Relaxed structures from a DFT study of the gas-phase reaction HCl + cyclo[NHSiH2NHSiH2] → NH2SiH2NHSiH2Cl; second reactant: a molecular model of a silazane ring of two Si, surface modeled: silicon nitride

They can include metastable forms and fragments. Learned potentials proposed many of the starting structures.

A free molecule (1 Cl, 7 H, 2 N and 2 Si atoms, singlet), relaxed in ωB97X-D3(BJ):
12
pbc="F F F"
N 1.066 -0.749 -1.139
H 1.855 -0.153 -0.945
H 1.334 -1.647 -1.507
Si -0.535 -0.165 -1.258
H -1.369 -1.367 -1.524
H -0.808 0.839 -2.324
N -0.9 0.629 0.237
H -1.461 1.468 0.195
Si -0.121 0.287 1.716
H -0.894 0.885 2.827
H 0.069 -1.165 1.891
Cl 1.765 1.139 1.83
